Relaxed structures from a DFT study of these cases:
- the reaction Y* + F* + Hacac(g) → Y(acac)* + HF(g) at a top Y atom (originally bonded to 8 F) on YF3(010)
- the reaction Y(acac)* + 2 F* → Y vacancy + YF2(acac)(g) at a top Y atom (originally bonded to 8 F) on YF3(010)
- the reaction Y* + 3 F* → Y vacancy + YF3(g) at a top Y atom (originally bonded to 8 F) on YF3(010)
- the reaction Y* + 3 F* + Hacac(g) → Y vacancy + YF2(acac)(g) + HF(g) at a top Y atom (originally bonded to 8 F) on YF3(010)
- the etch reaction YF3(s) + Hacac(g) → YF2(acac)(g) + HF(g) of bulk YF3 (Pnma)
- the reaction Y* + F* + Sn(acac)2(g) → Y(acac)* + SnF(acac)(g) at a top Y atom (originally bonded to 8 F) on YF3(010)
- the reaction Y* + 3 F* + Sn(acac)2(g) → Y vacancy + YF2(acac)(g) + SnF(acac)(g) at a top Y atom (originally bonded to 8 F) on YF3(010)
- a top Y atom (originally bonded to 8 F) carrying 1 acac (the surface has 1 F fewer) on YF3(010)

They can include metastable forms and reference structures, such as a clean host or a free molecule. Learned potentials proposed many of the starting structures, and made any amorphous part.

A slab (C5F107H7O2Y36), relaxed in r2SCAN+rVV10 with the first 36 atoms held:
157
Lattice="13.0249 0 0 4.3416 12.7437 0 0 0 30" pbc="T T F"
F 1.567 1.014 6
F 5.909 1.014 6
F 10.25 1.014 6
F 4.946 4.2 6
F 9.287 4.2 6
F 13.629 4.2 6
F 5.909 7.386 6
F 10.25 7.386 6
F 14.592 7.386 6
F 4.946 10.572 6
F 9.287 10.572 6
F 13.629 10.572 6
F 3.89 0.137 7.216
F 8.231 0.137 7.216
F 12.573 0.137 7.216
F 2.623 3.323 7.216
F 6.965 3.323 7.216
F 11.306 3.323 7.216
F 3.889 6.509 7.216
F 8.231 6.509 7.216
F 12.573 6.509 7.216
F 6.965 9.695 7.216
F 11.306 9.695 7.216
F 15.648 9.695 7.216
Y 4.694 2.387 7.258
Y 9.035 2.386 7.258
Y 13.377 2.387 7.258
Y 6.161 5.572 7.258
Y 10.502 5.572 7.258
Y 14.844 5.572 7.258
Y 4.694 8.758 7.258
Y 9.035 8.758 7.258
Y 13.377 8.758 7.258
Y 6.161 11.944 7.258
Y 10.502 11.944 7.258
Y 14.844 11.944 7.258
F 1.621 1.056 8.57
F 5.96 1.057 8.569
F 10.302 1.057 8.57
F 4.894 4.245 8.571
F 9.235 4.243 8.572
F 13.574 4.246 8.568
F 5.959 7.429 8.575
F 10.298 7.43 8.578
F 14.641 7.429 8.573
F 4.894 10.614 8.572
F 9.237 10.61 8.579
F 13.577 10.611 8.571
F 3.823 2.141 9.388
F 8.16 2.139 9.384
F 12.502 2.142 9.383
F 2.691 5.329 9.387
F 7.038 5.332 9.393
F 11.376 5.34 9.391
F 3.816 8.515 9.389
F 8.161 8.511 9.399
F 12.498 8.509 9.398
F 7.036 11.693 9.394
F 11.379 11.698 9.384
F 15.714 11.698 9.387
Y 2.465 0.826 10.678
Y 6.8 0.83 10.676
Y 11.143 0.833 10.681
F 1.792 3.044 10.674
F 6.137 3.049 10.679
F 10.475 3.045 10.676
Y 4.049 4.02 10.681
Y 8.385 4.011 10.679
Y 12.735 4.019 10.671
F 4.717 6.232 10.691
F 9.065 6.227 10.705
F 13.397 6.236 10.697
Y 2.462 7.205 10.684
Y 6.809 7.207 10.698
Y 11.124 7.217 10.706
F 6.134 9.417 10.701
F 10.478 9.42 10.691
F 14.815 9.417 10.69
Y 4.05 10.393 10.682
Y 8.392 10.375 10.715
Y 12.734 10.39 10.68
F 4.712 12.607 10.68
F 9.06 12.599 10.691
F 13.4 12.603 10.681
F 3.816 2.147 11.971
F 8.162 2.128 11.971
F 12.502 2.14 11.968
F 2.678 5.322 11.968
F 7.039 5.323 11.982
F 11.359 5.321 11.957
F 3.83 8.514 11.973
F 8.173 8.489 11.994
F 12.488 8.519 11.988
F 7.026 11.701 11.975
F 11.371 11.695 11.967
F 15.699 11.698 11.97
F 1.617 1.056 12.79
F 5.966 1.074 12.784
F 10.305 1.055 12.8
F 4.891 4.245 12.796
F 9.23 4.208 12.792
F 13.565 4.235 12.79
F 5.968 7.418 12.815
F 14.648 7.444 12.798
F 4.853 10.644 12.796
F 9.229 10.602 12.826
F 13.563 10.616 12.805
F 10.311 7.431 12.907
F 8.244 0.132 14.148
F 3.876 0.18 14.13
Y 4.687 2.389 14.102
Y 9.023 2.363 14.111
Y 13.385 2.378 14.099
F 2.612 3.325 14.146
F 11.316 3.304 14.137
Y 10.524 5.516 14.061
Y 6.164 5.566 14.114
Y 14.829 5.573 14.093
F 3.845 6.511 14.124
F 12.598 6.469 14.096
Y 4.697 8.764 14.103
Y 13.365 8.76 14.106
F 6.915 9.731 14.06
Y 6.162 11.941 14.104
Y 14.852 11.937 14.108
Y 10.507 11.958 14.088
F 12.57 0.143 14.151
F 6.972 3.329 14.159
F 8.257 6.452 14.198
F 11.302 9.673 14.227
F 15.642 9.681 14.153
Y 8.984 8.771 14.261
F 1.561 1.013 15.375
F 5.92 1.034 15.354
F 10.25 1.004 15.378
F 4.94 4.197 15.372
F 9.328 4.166 15.384
F 13.62 4.193 15.375
F 5.807 7.335 15.385
F 14.532 7.371 15.399
F 4.937 10.575 15.374
F 13.644 10.567 15.379
F 9.312 10.716 15.379
O 10.371 7.274 15.58
O 8.069 8.582 16.297
H 11.463 5.137 16.843
H 12.522 6.537 16.905
C 10.436 7.017 16.859
C 11.575 6.139 17.277
C 8.347 8.193 17.454
C 9.523 7.471 17.784
H 6.397 8.029 18.248
H 11.625 6.019 18.357
C 7.343 8.501 18.524
H 7.165 9.577 18.542
H 9.676 7.196 18.817
H 7.651 8.159 19.509

A slab (C5F107H7O2Y36), relaxed in r2SCAN+rVV10 with the first 36 atoms held:
157
Lattice="13.0249 0 0 4.3416 12.7437 0 0 0 30" pbc="T T F"
F 1.567 1.014 6
F 5.909 1.014 6
F 10.25 1.014 6
F 4.946 4.2 6
F 9.287 4.2 6
F 13.629 4.2 6
F 5.909 7.386 6
F 10.25 7.386 6
F 14.592 7.386 6
F 4.946 10.572 6
F 9.287 10.572 6
F 13.629 10.572 6
F 3.89 0.137 7.216
F 8.231 0.137 7.216
F 12.573 0.137 7.216
F 2.623 3.323 7.216
F 6.965 3.323 7.216
F 11.306 3.323 7.216
F 3.889 6.509 7.216
F 8.231 6.509 7.216
F 12.573 6.509 7.216
F 6.965 9.695 7.216
F 11.306 9.695 7.216
F 15.648 9.695 7.216
Y 4.694 2.387 7.258
Y 9.035 2.386 7.258
Y 13.377 2.387 7.258
Y 6.161 5.572 7.258
Y 10.502 5.572 7.258
Y 14.844 5.572 7.258
Y 4.694 8.758 7.258
Y 9.035 8.758 7.258
Y 13.377 8.758 7.258
Y 6.161 11.944 7.258
Y 10.502 11.944 7.258
Y 14.844 11.944 7.258
F 1.618 1.059 8.572
F 5.963 1.06 8.568
F 10.303 1.058 8.571
F 4.895 4.244 8.573
F 9.24 4.244 8.578
F 13.578 4.243 8.576
F 5.96 7.425 8.571
F 10.3 7.424 8.579
F 14.644 7.429 8.572
F 4.895 10.614 8.57
F 9.233 10.616 8.569
F 13.577 10.613 8.571
F 3.82 2.143 9.388
F 12.499 2.146 9.394
F 8.162 2.154 9.391
F 2.696 5.33 9.39
F 7.04 5.323 9.398
F 11.377 5.326 9.399
F 3.824 8.512 9.388
F 8.156 8.513 9.383
F 12.502 8.508 9.395
F 7.032 11.701 9.387
F 11.375 11.697 9.384
F 15.721 11.697 9.386
Y 2.462 0.835 10.683
Y 6.804 0.833 10.67
Y 11.151 0.826 10.679
F 1.795 3.047 10.692
F 6.139 3.05 10.696
F 10.472 3.041 10.705
Y 4.051 4.02 10.684
Y 8.414 4.031 10.705
Y 12.728 4.023 10.698
F 4.723 6.231 10.69
F 9.059 6.233 10.69
F 13.403 6.233 10.702
Y 2.462 7.208 10.684
Y 6.803 7.202 10.678
Y 11.143 7.191 10.715
F 6.14 9.42 10.683
F 10.474 9.412 10.688
F 14.826 9.42 10.681
Y 4.056 10.389 10.681
Y 8.391 10.39 10.674
Y 12.733 10.385 10.681
F 4.72 12.606 10.68
F 9.06 12.605 10.675
F 13.404 12.601 10.675
F 3.832 2.137 11.969
F 8.179 2.135 11.956
F 12.499 2.136 11.984
F 2.684 5.33 11.975
F 7.048 5.332 11.988
F 11.364 5.304 11.994
F 3.842 8.514 11.972
F 8.165 8.506 11.964
F 12.509 8.518 11.978
F 7.03 11.701 11.973
F 11.376 11.698 11.964
F 15.726 11.691 11.974
F 10.31 1.024 12.793
F 1.618 1.056 12.799
F 5.972 1.053 12.787
F 13.571 4.233 12.815
F 4.888 4.258 12.799
F 5.976 7.429 12.804
F 10.307 7.416 12.827
F 14.684 7.46 12.798
F 4.89 10.621 12.8
F 9.223 10.624 12.78
F 13.587 10.614 12.796
F 9.228 4.244 12.907
F 3.893 0.146 14.141
F 8.223 0.12 14.136
Y 9.013 2.329 14.06
Y 4.706 2.387 14.092
Y 13.374 2.382 14.115
F 2.665 3.324 14.125
F 6.94 3.285 14.097
Y 6.169 5.574 14.105
Y 14.843 5.579 14.104
F 12.62 6.544 14.059
Y 4.697 8.758 14.108
Y 9.02 8.765 14.087
Y 13.373 8.755 14.106
F 6.946 9.694 14.141
F 11.317 9.739 14.132
Y 6.165 11.944 14.107
Y 10.493 11.937 14.093
Y 14.86 11.921 14.112
F 12.572 0.135 14.167
F 11.283 3.267 14.198
F 3.898 6.498 14.156
F 8.234 6.483 14.225
F 15.659 9.696 14.158
Y 10.555 5.584 14.259
F 1.572 1.009 15.375
F 5.915 1.009 15.373
F 10.212 0.983 15.384
F 5.004 4.185 15.399
F 13.729 4.151 15.385
F 5.901 7.384 15.378
F 14.595 7.388 15.376
F 10.221 7.528 15.379
F 4.947 10.574 15.374
F 9.266 10.586 15.352
F 13.642 10.566 15.381
O 9.169 4.086 15.581
O 11.467 5.401 16.3
H 8.07 1.958 16.838
H 7.012 3.358 16.91
C 9.097 3.838 16.86
C 7.96 2.958 17.278
C 11.176 5.031 17.459
C 10.001 4.306 17.788
H 13.1 4.839 18.309
H 7.912 2.833 18.357
C 12.166 5.359 18.536
H 12.385 6.427 18.501
H 9.84 4.041 18.822
H 11.825 5.079 19.53

A slab (C5F107H7O2Y36), relaxed in r2SCAN+rVV10 with the first 36 atoms held:
157
Lattice="13.0249 0 0 4.3416 12.7437 0 0 0 30" pbc="T T F"
F 1.567 1.014 6
F 5.909 1.014 6
F 10.25 1.014 6
F 4.946 4.2 6
F 9.287 4.2 6
F 13.629 4.2 6
F 5.909 7.386 6
F 10.25 7.386 6
F 14.592 7.386 6
F 4.946 10.572 6
F 9.287 10.572 6
F 13.629 10.572 6
F 3.89 0.137 7.216
F 8.231 0.137 7.216
F 12.573 0.137 7.216
F 2.623 3.323 7.216
F 6.965 3.323 7.216
F 11.306 3.323 7.216
F 3.889 6.509 7.216
F 8.231 6.509 7.216
F 12.573 6.509 7.216
F 6.965 9.695 7.216
F 11.306 9.695 7.216
F 15.648 9.695 7.216
Y 4.694 2.387 7.258
Y 9.035 2.386 7.258
Y 13.377 2.387 7.258
Y 6.161 5.572 7.258
Y 10.502 5.572 7.258
Y 14.844 5.572 7.258
Y 4.694 8.758 7.258
Y 9.035 8.758 7.258
Y 13.377 8.758 7.258
Y 6.161 11.944 7.258
Y 10.502 11.944 7.258
Y 14.844 11.944 7.258
F 1.619 1.058 8.571
F 5.962 1.058 8.567
F 10.305 1.057 8.57
F 4.897 4.245 8.572
F 9.239 4.245 8.575
F 13.573 4.247 8.575
F 5.958 7.426 8.572
F 10.298 7.425 8.583
F 14.644 7.431 8.571
F 4.896 10.613 8.572
F 9.232 10.615 8.569
F 13.578 10.609 8.571
F 3.818 2.144 9.384
F 8.164 2.145 9.384
F 12.507 2.144 9.394
F 2.695 5.33 9.386
F 7.042 5.328 9.396
F 11.372 5.335 9.407
F 3.821 8.515 9.389
F 8.153 8.513 9.383
F 12.498 8.504 9.403
F 7.029 11.702 9.387
F 11.374 11.691 9.382
F 15.72 11.696 9.387
Y 2.46 0.839 10.682
Y 6.808 0.83 10.667
Y 11.149 0.829 10.683
F 6.141 3.048 10.687
F 10.483 3.043 10.683
F 1.793 3.052 10.693
Y 4.052 4.021 10.681
Y 8.407 4.019 10.698
Y 12.724 4.027 10.698
F 4.72 6.234 10.684
F 9.062 6.242 10.708
F 13.402 6.237 10.698
Y 2.462 7.206 10.68
Y 6.803 7.198 10.681
Y 11.134 7.195 10.729
F 6.143 9.418 10.693
F 10.468 9.407 10.693
F 14.821 9.416 10.688
Y 4.053 10.39 10.683
Y 8.386 10.39 10.669
Y 12.735 10.382 10.68
F 4.717 12.605 10.685
F 9.059 12.6 10.672
F 13.403 12.594 10.672
F 3.835 2.139 11.958
F 8.174 2.121 11.955
F 12.502 2.143 11.981
F 2.683 5.332 11.969
F 7.047 5.331 11.987
F 11.377 5.332 12.008
F 3.835 8.51 11.974
F 8.184 8.496 11.963
F 12.491 8.521 11.994
F 7.029 11.702 11.973
F 11.375 11.69 11.963
F 15.717 11.687 11.973
F 5.964 1.048 12.773
F 10.303 1.03 12.79
F 1.611 1.063 12.796
F 9.243 4.227 12.806
F 4.885 4.274 12.788
F 13.559 4.252 12.824
F 5.981 7.426 12.805
F 14.662 7.446 12.796
F 4.886 10.62 12.8
F 9.232 10.614 12.771
F 13.57 10.609 12.804
F 10.336 7.427 12.937
F 8.221 0.11 14.14
F 3.879 0.164 14.122
Y 4.706 2.396 14.085
Y 9.012 2.357 14.09
Y 13.37 2.391 14.116
F 2.662 3.317 14.089
F 6.911 3.275 14.072
Y 6.191 5.562 14.114
Y 14.866 5.577 14.099
Y 4.697 8.753 14.105
Y 8.993 8.78 14.085
Y 13.383 8.751 14.114
F 6.946 9.692 14.121
Y 14.846 11.932 14.11
Y 6.155 11.956 14.102
Y 10.493 11.955 14.077
F 12.574 0.13 14.159
F 11.27 3.256 14.156
F 3.907 6.512 14.153
F 8.255 6.533 14.195
F 12.587 6.565 14.156
F 11.289 9.701 14.218
F 15.658 9.694 14.157
Y 10.51 5.522 14.255
F 9.073 4.138 15.333
F 9.205 10.639 15.315
F 1.562 1.017 15.375
F 5.907 1.002 15.359
F 10.223 0.979 15.374
F 4.97 4.205 15.372
F 13.786 4.154 15.391
F 5.925 7.389 15.374
F 14.619 7.384 15.379
F 4.966 10.565 15.377
F 13.64 10.557 15.387
O 10.104 7.5 15.706
O 11.411 5.09 16.234
C 10.376 7.701 16.964
H 10.207 9.821 17.196
C 11.667 5.614 17.342
H 8.701 8.953 17.389
C 9.771 8.91 17.607
C 11.173 6.877 17.736
H 13.441 4.566 17.8
C 12.502 4.814 18.295
H 11.995 3.868 18.5
H 9.912 8.898 18.684
H 11.36 7.191 18.753
H 12.695 5.336 19.229

A slab (C5F107H7O2Y36), relaxed in r2SCAN+rVV10 with the first 36 atoms held:
157
Lattice="13.0249 0 0 4.3416 12.7437 0 0 0 30" pbc="T T F"
F 1.567 1.014 6
F 5.909 1.014 6
F 10.25 1.014 6
F 4.946 4.2 6
F 9.287 4.2 6
F 13.629 4.2 6
F 5.909 7.386 6
F 10.25 7.386 6
F 14.592 7.386 6
F 4.946 10.572 6
F 9.287 10.572 6
F 13.629 10.572 6
F 3.89 0.137 7.216
F 8.231 0.137 7.216
F 12.573 0.137 7.216
F 2.623 3.323 7.216
F 6.965 3.323 7.216
F 11.306 3.323 7.216
F 3.889 6.509 7.216
F 8.231 6.509 7.216
F 12.573 6.509 7.216
F 6.965 9.695 7.216
F 11.306 9.695 7.216
F 15.648 9.695 7.216
Y 4.694 2.387 7.258
Y 9.035 2.386 7.258
Y 13.377 2.387 7.258
Y 6.161 5.572 7.258
Y 10.502 5.572 7.258
Y 14.844 5.572 7.258
Y 4.694 8.758 7.258
Y 9.035 8.758 7.258
Y 13.377 8.758 7.258
Y 6.161 11.944 7.258
Y 10.502 11.944 7.258
Y 14.844 11.944 7.258
F 1.616 1.059 8.572
F 5.963 1.06 8.575
F 10.298 1.059 8.575
F 4.894 4.245 8.571
F 9.24 4.239 8.583
F 13.578 4.241 8.571
F 5.963 7.426 8.57
F 10.302 7.429 8.57
F 14.641 7.427 8.571
F 4.893 10.615 8.569
F 9.234 10.614 8.57
F 13.574 10.616 8.571
F 3.819 2.142 9.387
F 8.164 2.149 9.406
F 12.493 2.143 9.393
F 2.692 5.328 9.388
F 7.042 5.32 9.4
F 11.382 5.328 9.384
F 3.819 8.509 9.383
F 8.167 8.509 9.39
F 12.503 8.514 9.386
F 7.037 11.701 9.383
F 11.371 11.703 9.394
F 15.716 11.702 9.387
Y 2.462 0.832 10.683
Y 6.81 0.841 10.697
Y 11.132 0.832 10.697
F 1.793 3.047 10.684
F 6.135 3.051 10.696
F 10.476 3.057 10.711
Y 4.051 4.019 10.68
Y 8.401 4.009 10.727
Y 12.734 4.013 10.68
F 4.719 6.23 10.685
F 9.067 6.224 10.7
F 13.395 6.231 10.689
Y 2.46 7.204 10.682
Y 6.804 7.199 10.679
Y 11.148 7.206 10.671
F 6.137 9.411 10.671
F 10.478 9.419 10.681
F 14.817 9.412 10.677
Y 4.051 10.387 10.675
Y 8.391 10.393 10.678
Y 12.73 10.392 10.683
F 4.717 12.603 10.686
F 9.059 12.608 10.694
F 13.397 12.602 10.683
F 3.829 2.144 11.971
F 8.16 2.146 12.004
F 12.5 2.139 11.978
F 2.68 5.323 11.972
F 7.039 5.333 11.987
F 11.353 5.318 11.961
F 3.824 8.502 11.968
F 8.159 8.515 11.973
F 12.504 8.506 11.972
F 7.014 11.688 11.959
F 11.374 11.703 11.981
F 15.713 11.683 11.961
F 10.291 1.039 12.808
F 1.629 1.078 12.788
F 5.977 1.066 12.824
F 13.56 4.245 12.801
F 4.869 4.258 12.795
F 5.971 7.429 12.8
F 10.302 7.442 12.782
F 14.649 7.425 12.798
F 4.892 10.593 12.786
F 9.234 10.619 12.794
F 13.58 10.6 12.79
F 9.199 4.241 12.936
F 3.849 0.122 14.088
F 12.622 0.097 14.08
Y 4.675 2.388 14.105
Y 13.356 2.376 14.105
F 6.944 3.381 14.138
Y 6.15 5.567 14.107
Y 10.542 5.598 14.077
Y 14.848 5.564 14.104
F 12.584 6.511 14.132
Y 4.697 8.751 14.105
Y 9.028 8.771 14.092
Y 13.383 8.76 14.103
F 11.315 9.71 14.147
F 15.653 9.667 14.139
Y 6.144 11.946 14.09
Y 10.502 11.948 14.117
Y 14.87 11.923 14.094
F 8.259 0.08 14.169
Y 9.017 2.34 14.246
F 2.603 3.323 14.154
F 11.305 3.332 14.15
F 3.885 6.512 14.15
F 8.242 6.5 14.198
F 6.96 9.692 14.152
F 10.442 0.961 15.345
F 10.284 7.437 15.342
F 1.545 1.014 15.372
F 5.749 0.962 15.395
F 4.914 4.204 15.374
F 13.61 4.205 15.377
F 5.904 7.379 15.38
F 14.577 7.368 15.377
F 13.661 10.546 15.379
F 4.937 10.564 15.365
F 9.285 10.565 15.372
O 9.524 4.276 15.693
O 8.098 1.984 16.241
C 9.644 4.305 16.99
H 11.569 5.197 17.104
H 10.241 6.34 17.277
C 8.182 2.36 17.432
C 10.575 5.337 17.546
C 8.977 3.453 17.847
H 6.431 1.349 18.06
C 7.428 1.558 18.449
H 7.931 0.594 18.571
H 10.668 5.26 18.626
H 9.093 3.622 18.908
H 7.367 2.051 19.417
